Relaxed structures from a DFT study of these cases:
- the reaction Hf(NEtMe)4 → HfC12H32N4* (in which the surface's N-Si bond parts; Hf(NEtMe)4 = tetrakis(ethylmethylamido)hafnium) on amorphous Si3N4 with 4.3 NH2 and 4.3 NH per nm²
- the reaction N-H* + Hf(NEtMe)4 → N-Hf(NEtMe)3* + HNEtMe (Hf(NEtMe)4 = tetrakis(ethylmethylamido)hafnium) on amorphous Si3N4 with 4.3 NH2 and 4.3 NH per nm²
- tetrakis(ethylmethylamido)hafnium adsorbed on amorphous Si3N4 with 4.3 NH2 and 4.3 NH per nm²

They can include metastable forms and reference structures, such as a clean host or a free molecule. Learned potentials proposed many of the starting structures, and made any amorphous part.

A slab (H56N92Si62), relaxed in r2SCAN+rVV10 with the first 78 atoms held:
210
Lattice="14.8504 0 0 -0.2059 15.6823 0 0 0 32.5" pbc="T T F"
H 13.02 4.703 6
H 5.492 12.544 6
H 11.577 2.737 6.169
H 2.224 5.796 6.18
H 4.048 10.578 6.169
H 9.546 13.637 6.18
H 4.895 0.087 6.398
H 6.408 2.757 6.418
H 12.217 7.928 6.398
H 13.73 10.598 6.418
H 0.223 4.558 6.589
H 7.545 12.399 6.589
H 4.157 3.87 6.727
H 11.479 11.711 6.727
H 0.017 7.137 6.786
H 7.34 14.978 6.786
Si 12.192 3.86 6.898
Si 4.664 11.701 6.898
H 9.923 7.277 7.009
H 2.395 15.118 7.009
H 13.265 0.943 7.178
H 5.736 8.784 7.178
N 12.342 7.451 7.282
N 4.814 15.292 7.282
H 1.965 1.413 7.474
N 8.97 2.868 7.483
N 0.587 4.529 7.536
Si 2.178 5.07 7.478
H 9.287 9.254 7.474
N 1.441 10.709 7.483
N 7.909 12.37 7.536
Si 9.501 12.911 7.478
N 3.631 4.099 7.553
H 8.647 6.42 7.608
H 5.314 6.986 7.606
N 10.953 11.94 7.553
H 1.118 14.262 7.608
H 12.636 14.827 7.606
Si 7.124 2.7 7.714
N 10.98 4.927 7.706
Si 14.446 10.541 7.714
N 3.452 12.768 7.706
N 5.484 6.014 7.828
N 12.807 13.855 7.828
Si 10.975 6.671 7.867
Si 13.918 7.426 7.882
Si 3.447 14.512 7.867
Si 6.389 15.267 7.882
N 8.33 5.551 8.019
N 0.802 13.392 8.019
N 13.073 3.293 8.276
N 5.545 11.134 8.276
N 2.119 1.667 8.433
Si 9.514 4.366 8.401
N 9.441 9.508 8.433
Si 1.986 12.207 8.401
N 6.909 1.189 8.522
Si 13.011 1.568 8.501
N 14.232 9.03 8.522
Si 5.483 9.41 8.501
Si 4.238 5.205 8.708
Si 11.56 13.046 8.708
Si 14.318 4.451 8.774
Si 6.811 5.541 8.783
N 2.79 6.118 8.84
Si 6.79 12.292 8.774
Si 14.133 13.382 8.783
N 10.112 13.959 8.84
Si 9.845 1.893 8.914
N 6.641 3.792 8.904
Si 2.317 9.734 8.914
N 13.964 11.633 8.904
N 11.346 1.037 8.985
N 3.818 8.878 8.985
N 14.023 6.166 9.137
N 6.495 14.007 9.137
N 10.729 7.092 9.543
N 3.201 14.934 9.543
Si 3.139 1.027 9.628
N 14.388 1.168 9.56
Si 0.962 2.194 9.615
Si 10.461 8.867 9.628
N 6.86 9.009 9.56
Si 8.284 10.035 9.616
N 9.862 3.391 9.788
Si 2.902 7.545 9.838
N 2.334 11.232 9.788
Si 10.224 15.386 9.838
N 9.028 0.709 9.891
N 1.5 8.551 9.892
N 4.623 1.684 9.999
Si 5.543 3.095 10.039
N 0.449 3.791 9.996
N 11.945 9.524 9.998
Si 12.865 10.937 10.039
N 7.771 11.632 9.996
Si 7.382 1.084 10.216
Si 14.704 8.925 10.216
N 4.678 4.534 10.344
N 6.42 6.385 10.316
N 12 12.375 10.343
N 13.742 14.227 10.316
N 2.148 1.867 10.807
Si 13.797 6.343 10.823
N 9.471 9.707 10.807
Si 6.27 14.185 10.823
Si 14.514 0.032 10.896
Si 6.986 7.873 10.896
N 6.791 2.484 11.094
Si 11.021 6.259 11.101
N 14.111 10.323 11.095
Si 3.494 14.101 11.1
N 6.357 0.112 11.254
N 12.507 5.325 11.269
N 13.679 7.953 11.254
N 4.98 13.166 11.269
Si 10.185 3.416 11.451
Si 5.721 5.369 11.511
N 3.517 7.369 11.458
Si 2.657 11.259 11.451
Si 13.044 13.211 11.51
N 10.84 15.21 11.458
Si 4.926 1.013 11.615
Si 0.705 4.341 11.618
N 0.393 5.976 11.591
N 8.426 7.309 11.617
Si 12.248 8.854 11.614
Si 8.027 12.182 11.619
N 7.716 13.817 11.591
N 0.899 15.151 11.616
N 11.711 2.663 11.834
N 9.953 5.094 11.76
N 4.183 10.504 11.833
N 2.425 12.936 11.759
N 11.075 7.672 12.141
N 3.547 15.513 12.142
N 2.309 4.33 12.238
N 9.631 12.171 12.239
N 13.69 0.747 12.264
Si 11.94 0.947 12.274
Si 2.692 2.664 12.261
N 6.162 8.588 12.264
Si 4.411 8.788 12.273
Si 10.013 10.505 12.261
Si 12.739 3.984 12.398
N 7.164 4.752 12.377
Si 8.518 5.784 12.427
Si 5.21 11.825 12.398
N 14.487 12.594 12.374
Si 0.99 13.625 12.425
N 9.085 2.652 12.516
Si 7.447 3.068 12.541
Si 3.104 5.923 12.542
H 0.528 6.463 12.47
N 1.557 10.497 12.519
Si -0.082 10.91 12.54
Si 10.426 13.764 12.541
H 7.853 14.303 12.471
N 4.34 2.337 12.583
N 14.401 3.465 12.579
N 11.661 10.177 12.584
N 6.873 11.306 12.579
Si 2.143 0.118 12.84
Si 9.465 7.959 12.841
N 4.755 5.662 12.899
N 12.077 13.502 12.899
Si 14.696 1.882 13.223
H 9.497 2.062 13.231
Si 7.167 9.723 13.223
H 1.967 9.896 13.225
N 1.621 1.703 13.315
N 8.942 9.544 13.316
H 4.799 2.598 13.449
H 12.124 10.448 13.445
H 5.085 5.178 13.721
H 12.407 13.015 13.719
N 2.141 6.47 13.844
N 9.461 14.316 13.839
N 11.338 0.919 13.908
N 8.996 6.641 13.88
N 3.805 8.761 13.906
N 1.467 14.482 13.879
N 6.746 2.5 14.029
N 12.317 4.578 13.958
N 14.064 10.344 14.027
N 4.787 12.418 13.958
H 11.401 4.987 14.071
H 3.87 12.825 14.071
H 6.833 1.509 14.225
H 2.168 7.414 14.194
H 14.13 9.35 14.212
H 9.499 15.259 14.191
H 11.592 0.077 14.414
H 11.746 1.695 14.422
H 1.599 5.821 14.389
H 4.056 7.918 14.412
H 4.213 9.536 14.421
H 8.935 13.666 14.399
H 9.56 6.265 14.628
H 2.029 14.105 14.627
H 12.564 3.998 14.748
H 5.037 11.839 14.748
N 14.051 1.817 14.83
H 7.053 3.013 14.845
N 6.521 9.656 14.83
H 14.393 10.842 14.845
H 13.918 0.869 15.164
H 6.387 8.708 15.162
H 14.648 2.292 15.497
H 7.12 10.128 15.498

A slab (C9H79HfN95Si62), relaxed in r2SCAN+rVV10 with the first 78 atoms held:
246
Lattice="14.8504 0 0 -0.2059 15.6823 0 0 0 32.5" pbc="T T F"
H 13.02 4.703 6
H 5.492 12.544 6
H 11.577 2.737 6.169
H 2.224 5.796 6.18
H 4.048 10.578 6.169
H 9.546 13.637 6.18
H 4.895 0.087 6.398
H 6.408 2.757 6.418
H 12.217 7.928 6.398
H 13.73 10.598 6.418
H 0.223 4.558 6.589
H 7.545 12.399 6.589
H 4.157 3.87 6.727
H 11.479 11.711 6.727
H 0.017 7.137 6.786
H 7.34 14.978 6.786
Si 12.192 3.86 6.898
Si 4.664 11.701 6.898
H 9.923 7.277 7.009
H 2.395 15.118 7.009
H 13.265 0.943 7.178
H 5.736 8.784 7.178
N 12.342 7.451 7.282
N 4.814 15.292 7.282
H 1.965 1.413 7.474
N 8.97 2.868 7.483
N 0.587 4.529 7.536
Si 2.178 5.07 7.478
H 9.287 9.254 7.474
N 1.441 10.709 7.483
N 7.909 12.37 7.536
Si 9.501 12.911 7.478
N 3.631 4.099 7.553
H 8.647 6.42 7.608
H 5.314 6.986 7.606
N 10.953 11.94 7.553
H 1.118 14.262 7.608
H 12.636 14.827 7.606
Si 7.124 2.7 7.714
N 10.98 4.927 7.706
Si 14.446 10.541 7.714
N 3.452 12.768 7.706
N 5.484 6.014 7.828
N 12.807 13.855 7.828
Si 10.975 6.671 7.867
Si 13.918 7.426 7.882
Si 3.447 14.512 7.867
Si 6.389 15.267 7.882
N 8.33 5.551 8.019
N 0.802 13.392 8.019
N 13.073 3.293 8.276
N 5.545 11.134 8.276
N 2.119 1.667 8.433
Si 9.514 4.366 8.401
N 9.441 9.508 8.433
Si 1.986 12.207 8.401
N 6.909 1.189 8.522
Si 13.011 1.568 8.501
N 14.232 9.03 8.522
Si 5.483 9.41 8.501
Si 4.238 5.205 8.708
Si 11.56 13.046 8.708
Si 14.318 4.451 8.774
Si 6.811 5.541 8.783
N 2.79 6.118 8.84
Si 6.79 12.292 8.774
Si 14.133 13.382 8.783
N 10.112 13.959 8.84
Si 9.845 1.893 8.914
N 6.641 3.792 8.904
Si 2.317 9.734 8.914
N 13.964 11.633 8.904
N 11.346 1.037 8.985
N 3.818 8.878 8.985
N 14.023 6.166 9.137
N 6.495 14.007 9.137
N 10.729 7.092 9.543
N 3.201 14.934 9.543
Si 3.138 1.026 9.628
N 14.386 1.161 9.562
Si 0.96 2.189 9.617
Si 10.458 8.867 9.635
N 6.858 9.006 9.558
Si 8.279 10.033 9.611
N 9.86 3.392 9.788
Si 2.903 7.546 9.837
N 2.341 11.233 9.783
Si 10.225 15.388 9.835
N 9.028 0.709 9.891
N 1.5 8.547 9.885
N 4.621 1.684 10
Si 5.543 3.095 10.04
N 0.446 3.787 9.997
N 11.932 9.542 10.034
Si 12.877 10.939 10.042
N 7.767 11.628 9.995
Si 7.381 1.082 10.216
Si 14.707 8.93 10.218
N 4.678 4.534 10.344
N 6.42 6.385 10.318
N 12 12.37 10.348
N 13.743 14.215 10.326
N 2.145 1.861 10.809
Si 13.8 6.346 10.823
N 9.457 9.701 10.807
Si 6.266 14.183 10.823
Si 14.513 0.023 10.9
Si 6.987 7.873 10.897
N 6.793 2.483 11.092
Si 11.026 6.26 11.105
N 14.126 10.332 11.084
Si 3.489 14.096 11.102
N 6.355 0.111 11.253
N 12.51 5.325 11.274
N 13.679 7.955 11.251
N 4.977 13.164 11.27
Si 10.184 3.417 11.449
Si 2.658 11.252 11.444
Si 5.718 5.369 11.512
N 3.52 7.37 11.458
Si 13.041 13.198 11.525
N 10.847 15.214 11.452
Si 4.923 1.009 11.614
Si 0.704 4.339 11.62
N 0.393 5.973 11.593
N 8.429 7.307 11.614
Si 12.257 8.86 11.633
Si 8.024 12.182 11.616
N 7.711 13.814 11.586
N 0.892 15.138 11.628
N 11.711 2.661 11.824
N 9.955 5.095 11.764
N 4.188 10.502 11.831
N 2.421 12.929 11.76
N 11.078 7.672 12.147
N 3.545 15.51 12.141
N 2.307 4.328 12.243
Si 10.014 10.504 12.248
N 9.632 12.17 12.228
N 13.69 0.744 12.267
Si 11.941 0.948 12.268
Si 2.69 2.66 12.262
N 6.168 8.588 12.267
Si 4.415 8.79 12.276
Si 12.739 3.978 12.396
N 7.161 4.751 12.377
Si 8.515 5.781 12.424
Si 5.211 11.822 12.399
N 14.473 12.573 12.406
Si 0.984 13.607 12.436
N 9.086 2.657 12.519
Si 7.446 3.066 12.54
Si 3.101 5.925 12.541
H 0.537 6.461 12.471
N 1.564 10.466 12.486
Si 10.424 13.769 12.525
H 7.864 14.3 12.465
N 4.34 2.334 12.583
N 14.401 3.461 12.584
N 11.67 10.181 12.631
Si -0.081 10.878 12.564
N 6.876 11.306 12.584
Si 2.143 0.108 12.842
Si 9.466 7.957 12.838
N 4.752 5.662 12.902
N 12.067 13.504 12.911
Si 14.697 1.877 13.226
H 9.494 2.054 13.225
Si 7.174 9.724 13.226
H 1.993 9.954 13.248
N 1.622 1.697 13.318
N 8.955 9.546 13.32
H 4.795 2.588 13.454
H 11.802 10.024 13.63
H 5.079 5.163 13.717
H 12.341 12.919 13.694
N 2.124 6.491 13.829
N 9.419 14.351 13.786
N 11.339 0.928 13.905
N 8.983 6.642 13.879
N 3.826 8.758 13.916
N 1.48 14.472 13.884
N 6.747 2.49 14.027
N 12.307 4.544 13.965
N 14.241 10.161 14.033
N 4.78 12.404 13.961
H 11.366 4.886 14.096
H 14.717 9.258 14.087
H 3.852 12.787 14.079
H 6.836 1.498 14.211
H 2.218 7.424 14.201
H 9.529 15.284 14.152
H 11.623 0.1 14.418
H 11.727 1.722 14.407
H 1.648 5.837 14.428
H 4.108 7.924 14.42
H 4.223 9.544 14.423
H 8.982 13.699 14.416
H 9.528 6.261 14.639
H 13.122 7.731 14.565
H 2.057 14.097 14.623
H 12.602 3.969 14.743
N 14.059 1.803 14.838
H 7.064 2.994 14.845
N 6.541 9.657 14.839
H 5.047 11.832 14.75
H 11.506 7.193 14.944
H 13.878 13.943 15.018
H 13.889 0.856 15.157
H 6.417 8.71 15.177
C 12.402 7.649 15.383
H 14.678 2.242 15.51
H 7.142 10.138 15.499
H -0.003 12.603 15.582
H 11.51 14.018 15.579
H 10.138 11.886 15.767
C 13.987 13.237 15.85
Hf 13.416 10.511 15.871
N 12.102 8.95 15.959
H 12.81 6.934 16.111
N 12.782 12.437 16.062
H 0.159 8.254 16.213
H 10.035 8.649 16.169
C 11.662 13.291 16.392
C 10.371 12.533 16.619
H 1.705 8.845 16.799
C 10.906 8.921 16.789
H 9.542 13.231 16.754
H 14.271 13.799 16.752
C 0.636 8.768 17.062
H 10.709 9.933 17.153
N 0.064 10.098 17.187
H 11.902 13.885 17.289
H 10.429 11.917 17.518
H 11.098 6.942 17.683
H 1.849 11.028 17.833
C 10.987 7.983 17.991
H 0.895 6.892 18.114
C 0.783 10.954 18.102
H 0.365 11.963 18.085
C 0.471 7.882 18.293
H 14.262 7.767 18.533
H 10.076 8.055 18.59
H 11.838 8.242 18.625
H 0.733 10.604 19.141
H 0.974 8.308 19.162

A slab (C9H79HfN95Si62), relaxed in r2SCAN+rVV10 with the first 78 atoms held:
246
Lattice="14.8504 0 0 -0.2059 15.6823 0 0 0 32.5" pbc="T T F"
H 13.02 4.703 6
H 5.492 12.544 6
H 11.577 2.737 6.169
H 2.224 5.796 6.18
H 4.048 10.578 6.169
H 9.546 13.637 6.18
H 4.895 0.087 6.398
H 6.408 2.757 6.418
H 12.217 7.928 6.398
H 13.73 10.598 6.418
H 0.223 4.558 6.589
H 7.545 12.399 6.589
H 4.157 3.87 6.727
H 11.479 11.711 6.727
H 0.017 7.137 6.786
H 7.34 14.978 6.786
Si 12.192 3.86 6.898
Si 4.664 11.701 6.898
H 9.923 7.277 7.009
H 2.395 15.118 7.009
H 13.265 0.943 7.178
H 5.736 8.784 7.178
N 12.342 7.451 7.282
N 4.814 15.292 7.282
H 1.965 1.413 7.474
N 8.97 2.868 7.483
N 0.587 4.529 7.536
Si 2.178 5.07 7.478
H 9.287 9.254 7.474
N 1.441 10.709 7.483
N 7.909 12.37 7.536
Si 9.501 12.911 7.478
N 3.631 4.099 7.553
H 8.647 6.42 7.608
H 5.314 6.986 7.606
N 10.953 11.94 7.553
H 1.118 14.262 7.608
H 12.636 14.827 7.606
Si 7.124 2.7 7.714
N 10.98 4.927 7.706
Si 14.446 10.541 7.714
N 3.452 12.768 7.706
N 5.484 6.014 7.828
N 12.807 13.855 7.828
Si 10.975 6.671 7.867
Si 13.918 7.426 7.882
Si 3.447 14.512 7.867
Si 6.389 15.267 7.882
N 8.33 5.551 8.019
N 0.802 13.392 8.019
N 13.073 3.293 8.276
N 5.545 11.134 8.276
N 2.119 1.667 8.433
Si 9.514 4.366 8.401
N 9.441 9.508 8.433
Si 1.986 12.207 8.401
N 6.909 1.189 8.522
Si 13.011 1.568 8.501
N 14.232 9.03 8.522
Si 5.483 9.41 8.501
Si 4.238 5.205 8.708
Si 11.56 13.046 8.708
Si 14.318 4.451 8.774
Si 6.811 5.541 8.783
N 2.79 6.118 8.84
Si 6.79 12.292 8.774
Si 14.133 13.382 8.783
N 10.112 13.959 8.84
Si 9.845 1.893 8.914
N 6.641 3.792 8.904
Si 2.317 9.734 8.914
N 13.964 11.633 8.904
N 11.346 1.037 8.985
N 3.818 8.878 8.985
N 14.023 6.166 9.137
N 6.495 14.007 9.137
N 10.729 7.092 9.543
N 3.201 14.934 9.543
Si 3.138 1.026 9.629
N 14.385 1.163 9.565
Si 0.96 2.189 9.617
Si 10.461 8.866 9.629
N 6.859 9.007 9.56
Si 8.283 10.033 9.614
N 9.863 3.392 9.788
Si 2.9 7.545 9.838
N 2.337 11.233 9.783
Si 10.225 15.387 9.836
N 9.028 0.709 9.89
N 1.499 8.552 9.891
N 4.622 1.685 10
Si 5.543 3.095 10.04
N 0.447 3.788 9.995
N 11.947 9.522 9.991
Si 12.859 10.937 10.03
N 7.769 11.629 9.995
Si 7.382 1.084 10.216
Si 14.703 8.93 10.217
N 4.679 4.535 10.344
N 6.425 6.384 10.317
N 11.997 12.374 10.345
N 13.746 14.217 10.325
N 2.145 1.861 10.81
Si 13.802 6.344 10.823
N 9.468 9.705 10.808
Si 6.266 14.184 10.822
Si 14.513 0.026 10.904
Si 6.987 7.872 10.898
N 6.792 2.484 11.094
Si 11.026 6.268 11.103
N 14.088 10.323 11.1
Si 3.491 14.098 11.101
N 6.356 0.112 11.253
N 12.51 5.33 11.273
N 13.687 7.952 11.256
N 4.976 13.165 11.269
Si 2.657 11.253 11.444
Si 10.188 3.421 11.451
Si 5.724 5.368 11.512
N 3.517 7.366 11.456
Si 13.044 13.2 11.522
N 10.844 15.214 11.455
Si 4.925 1.011 11.615
Si 0.708 4.339 11.617
N 0.399 5.975 11.588
N 8.428 7.31 11.622
Si 12.267 8.872 11.617
Si 8.019 12.181 11.618
N 7.71 13.814 11.586
N 0.893 15.144 11.632
N 11.714 2.667 11.837
N 9.959 5.1 11.762
N 4.184 10.501 11.826
N 2.423 12.93 11.76
N 11.08 7.688 12.138
N 3.546 15.511 12.14
N 2.31 4.326 12.238
N 9.623 12.172 12.24
N 13.69 0.744 12.274
Si 11.94 0.95 12.275
Si 2.691 2.659 12.263
N 6.16 8.585 12.266
Si 4.41 8.786 12.27
Si 10.001 10.506 12.26
Si 12.742 3.988 12.401
N 7.168 4.753 12.38
Si 8.523 5.785 12.43
Si 5.206 11.822 12.397
N 14.485 12.584 12.399
Si 0.992 13.615 12.437
N 9.088 2.656 12.516
Si 7.449 3.069 12.541
Si 3.106 5.92 12.54
H 0.531 6.461 12.468
N 1.557 10.475 12.491
Si 10.42 13.767 12.529
H 7.864 14.301 12.464
N 4.34 2.333 12.586
N 14.404 3.465 12.578
N 11.64 10.164 12.606
Si -0.081 10.893 12.555
N 6.868 11.304 12.581
Si 2.147 0.112 12.846
Si 9.469 7.962 12.842
N 4.757 5.661 12.898
N 12.061 13.473 12.901
Si 14.696 1.884 13.228
H 9.5 2.066 13.23
Si 7.161 9.722 13.225
H 1.963 9.86 13.187
N 1.621 1.698 13.32
N 8.936 9.545 13.317
H 12.177 10.673 13.291
H 4.798 2.595 13.452
H 5.088 5.182 13.723
N 2.147 6.465 13.847
H 12.376 13.022 13.756
N 9.42 14.352 13.79
N 11.336 0.927 13.911
N 9.006 6.643 13.883
N 3.795 8.765 13.898
N 1.491 14.471 13.888
N 6.75 2.495 14.028
N 12.324 4.588 13.961
H 14.136 9.24 14.012
N 14.149 10.262 14.028
N 4.773 12.403 13.96
H 11.408 4.999 14.073
H 3.844 12.782 14.073
H 9.509 15.29 14.149
H 6.841 1.503 14.218
H 2.151 7.414 14.185
H 11.598 0.091 14.425
H 11.74 1.709 14.419
H 1.593 5.818 14.382
H 4.035 7.927 14.417
H 4.192 9.546 14.411
H 8.967 13.701 14.412
H 9.573 6.266 14.628
H 2.081 14.087 14.613
H 5.026 11.817 14.744
N 14.05 1.845 14.836
H 7.062 3.004 14.845
H 12.57 4.011 14.754
N 6.517 9.657 14.835
H 11.756 9.292 15.091
H 13.16 14.527 15.102
H 13.917 0.909 15.201
H 6.376 8.71 15.167
H 2.079 10.934 15.195
H 10.357 11.421 15.308
H 14.643 2.343 15.49
H 7.123 10.124 15.5
H 14.577 13.647 15.624
H 12.23 7.701 15.686
H 11.005 13.795 15.766
Hf 13.84 10.911 15.95
C 13.541 13.865 15.894
C 11.93 8.711 16.004
N 12.737 12.651 15.996
C 2.135 11.25 16.241
H 2.622 12.241 16.247
C 10.429 11.81 16.329
C 11.384 12.984 16.406
H 10.961 8.633 16.516
H 4.026 10.251 16.611
H 9.426 12.113 16.64
N 0.786 11.381 16.765
H 13.544 14.428 16.84
H 2.599 9.257 16.944
N 12.944 9.327 16.856
C 3.01 10.267 17.015
H 10.753 10.996 16.981
H 11.393 13.39 17.432
H 13.436 7.528 17.812
H 1.203 13.132 17.876
C 0.726 12.148 17.997
C 13.128 8.555 18.069
H 3.079 10.536 18.07
H 14.534 12.329 18.287
H 0.264 9.271 18.539
H 12.159 8.454 18.584
H 1.206 11.641 18.843
C 14.138 9.17 19.018
H 13.813 10.163 19.337
H 14.251 8.551 19.909

A slab (C12H88HfN96Si62), relaxed in r2SCAN+rVV10 with the first 78 atoms held:
259
Lattice="14.8504 0 0 -0.2059 15.6823 0 0 0 32.5" pbc="T T F"
H 13.02 4.703 6
H 5.492 12.544 6
H 11.577 2.737 6.169
H 2.224 5.796 6.18
H 4.048 10.578 6.169
H 9.546 13.637 6.18
H 4.895 0.087 6.398
H 6.408 2.757 6.418
H 12.217 7.928 6.398
H 13.73 10.598 6.418
H 0.223 4.558 6.589
H 7.545 12.399 6.589
H 4.157 3.87 6.727
H 11.479 11.711 6.727
H 0.017 7.137 6.786
H 7.34 14.978 6.786
Si 12.192 3.86 6.898
Si 4.664 11.701 6.898
H 9.923 7.277 7.009
H 2.395 15.118 7.009
H 13.265 0.943 7.178
H 5.736 8.784 7.178
N 12.342 7.451 7.282
N 4.814 15.292 7.282
H 1.965 1.413 7.474
N 8.97 2.868 7.483
N 0.587 4.529 7.536
Si 2.178 5.07 7.478
H 9.287 9.254 7.474
N 1.441 10.709 7.483
N 7.909 12.37 7.536
Si 9.501 12.911 7.478
N 3.631 4.099 7.553
H 8.647 6.42 7.608
H 5.314 6.986 7.606
N 10.953 11.94 7.553
H 1.118 14.262 7.608
H 12.636 14.827 7.606
Si 7.124 2.7 7.714
N 10.98 4.927 7.706
Si 14.446 10.541 7.714
N 3.452 12.768 7.706
N 5.484 6.014 7.828
N 12.807 13.855 7.828
Si 10.975 6.671 7.867
Si 13.918 7.426 7.882
Si 3.447 14.512 7.867
Si 6.389 15.267 7.882
N 8.33 5.551 8.019
N 0.802 13.392 8.019
N 13.073 3.293 8.276
N 5.545 11.134 8.276
N 2.119 1.667 8.433
Si 9.514 4.366 8.401
N 9.441 9.508 8.433
Si 1.986 12.207 8.401
N 6.909 1.189 8.522
Si 13.011 1.568 8.501
N 14.232 9.03 8.522
Si 5.483 9.41 8.501
Si 4.238 5.205 8.708
Si 11.56 13.046 8.708
Si 14.318 4.451 8.774
Si 6.811 5.541 8.783
N 2.79 6.118 8.84
Si 6.79 12.292 8.774
Si 14.133 13.382 8.783
N 10.112 13.959 8.84
Si 9.845 1.893 8.914
N 6.641 3.792 8.904
Si 2.317 9.734 8.914
N 13.964 11.633 8.904
N 11.346 1.037 8.985
N 3.818 8.878 8.985
N 14.023 6.166 9.137
N 6.495 14.007 9.137
N 10.729 7.092 9.543
N 3.201 14.934 9.543
Si 3.139 1.026 9.628
N 14.388 1.165 9.561
Si 0.962 2.193 9.616
Si 10.449 8.861 9.634
N 6.854 9.002 9.562
Si 8.276 10.028 9.612
N 9.862 3.392 9.788
Si 2.899 7.545 9.839
N 2.328 11.233 9.787
Si 10.227 15.385 9.842
N 9.031 0.708 9.894
N 1.495 8.554 9.892
N 4.624 1.682 9.998
Si 5.544 3.094 10.04
N 0.447 3.791 9.996
N 11.932 9.533 9.988
Si 12.852 10.938 10.009
N 7.767 11.626 9.993
Si 7.383 1.082 10.216
Si 14.696 8.921 10.215
N 4.678 4.533 10.343
N 6.423 6.381 10.318
N 12 12.375 10.346
N 13.749 14.222 10.319
N 2.148 1.865 10.807
Si 13.796 6.341 10.823
N 9.446 9.689 10.811
Si 6.274 14.181 10.825
Si 14.52 0.03 10.899
Si 6.986 7.868 10.903
N 6.793 2.48 11.092
Si 11.023 6.278 11.111
N 14.056 10.315 11.105
Si 3.497 14.1 11.103
N 13.672 7.95 11.244
N 6.36 0.109 11.253
N 12.504 5.334 11.281
N 4.981 13.164 11.269
Si 2.664 11.258 11.447
Si 10.19 3.422 11.45
Si 5.722 5.363 11.513
N 3.512 7.369 11.458
Si 13.055 13.205 11.512
N 10.855 15.197 11.459
Si 4.93 1.012 11.615
Si 0.704 4.342 11.62
N 0.391 5.977 11.593
N 8.423 7.299 11.63
Si 12.266 8.891 11.612
Si 8.024 12.172 11.617
N 7.719 13.807 11.59
N 0.903 15.143 11.615
N 11.715 2.663 11.833
N 9.96 5.101 11.763
N 4.185 10.502 11.826
N 2.43 12.932 11.764
N 11.072 7.712 12.142
N 3.549 15.514 12.14
N 2.309 4.331 12.236
N 9.632 12.147 12.234
N 13.696 0.74 12.27
Si 11.946 0.947 12.276
Si 2.694 2.665 12.26
N 6.154 8.58 12.269
Si 4.405 8.786 12.273
Si 9.974 10.47 12.276
Si 12.739 3.986 12.405
N 7.161 4.744 12.38
Si 8.517 5.771 12.433
Si 5.209 11.824 12.402
N 14.497 12.574 12.376
Si 0.998 13.62 12.434
N 9.09 2.655 12.514
Si 7.448 3.06 12.543
Si 3.103 5.923 12.542
H 0.522 6.459 12.477
N 1.563 10.472 12.496
Si -0.065 10.892 12.531
Si 10.43 13.744 12.536
H 7.869 14.288 12.473
N 4.343 2.339 12.58
N 14.402 3.465 12.58
N 6.87 11.297 12.58
N 11.63 10.144 12.681
Si 2.146 0.119 12.839
H 12.083 11.044 12.808
N 4.754 5.663 12.897
Si 9.457 7.944 12.861
N 12.072 13.41 12.898
Si 14.699 1.884 13.23
H 9.502 2.074 13.235
Si 7.148 9.715 13.234
H 1.989 9.878 13.202
N 1.624 1.705 13.314
N 8.92 9.523 13.331
H 4.794 2.584 13.455
H 5.086 5.191 13.726
N 2.139 6.466 13.845
H 12.415 13.035 13.782
N 9.44 14.344 13.794
N 11.352 0.92 13.913
N 8.996 6.621 13.889
N 3.781 8.777 13.897
H 13.219 9.818 13.906
N 1.47 14.489 13.877
N 6.754 2.48 14.026
N 12.319 4.57 13.966
N 14.19 10.123 13.996
N 4.779 12.411 13.958
H 11.413 4.997 14.098
H 14.718 9.259 14.106
H 3.866 12.825 14.08
H 9.561 15.285 14.14
H 6.861 1.492 14.225
H 2.162 7.406 14.206
H 11.636 0.095 14.433
H 11.739 1.714 14.415
H 1.604 5.812 14.392
H 4.011 7.945 14.43
H 4.17 9.563 14.41
H 9.037 13.707 14.462
H 9.54 6.25 14.653
H 13.937 7.037 14.726
H 1.989 14.125 14.661
N 14.054 1.825 14.834
H 7.037 3.002 14.846
H 12.594 4.014 14.763
N 6.495 9.663 14.835
H 5.039 11.848 14.756
H 11.564 7.463 14.996
H 10.432 12.021 15.025
H 0.88 12.102 15.118
H 13.918 0.883 15.18
H 6.34 8.725 15.183
H 2.316 11.095 15.311
H 14.094 14.134 15.321
H 11.031 10.442 15.445
H 14.644 2.311 15.501
H 7.079 10.146 15.508
C 14.14 7.476 15.721
H 0.246 8.013 15.651
C 11.028 11.486 15.779
H 11.649 13.973 15.76
C 1.53 11.634 15.861
N 12.379 12.013 15.882
C 11.78 7.846 16.007
N 13.101 8.433 16.071
H 11.013 8.58 16.263
C 13.718 14.033 16.343
H 0.296 5.68 16.409
Hf 13.611 10.406 16.442
H 2.024 12.45 16.419
C 12.35 13.377 16.373
C 14.331 6.339 16.724
H 11.649 7.007 16.708
N 0.759 10.79 16.748
H 10.477 11.537 16.735
H 13.433 5.726 16.809
H 3.398 9.795 16.849
H 13.68 15.023 16.805
H 14.452 13.445 16.901
H 2.241 8.464 16.968
H 11.938 13.415 17.398
C 2.652 9.329 17.496
H 14.575 6.736 17.712
C 1.539 10.307 17.875
H 3.168 8.971 18.39
N 13.081 10.286 18.422
H 1.989 11.159 18.412
H 12.703 8.259 18.595
H 0.855 9.818 18.574
H 13.736 12.27 18.66
H 10.488 9.405 18.783
C 12.597 9.161 19.2
C 13.253 11.475 19.236
H 12.308 11.884 19.618
C 11.142 9.291 19.651
H 13.233 9.025 20.093
H 13.897 11.272 20.106
H 10.829 8.402 20.204
H 10.993 10.154 20.302
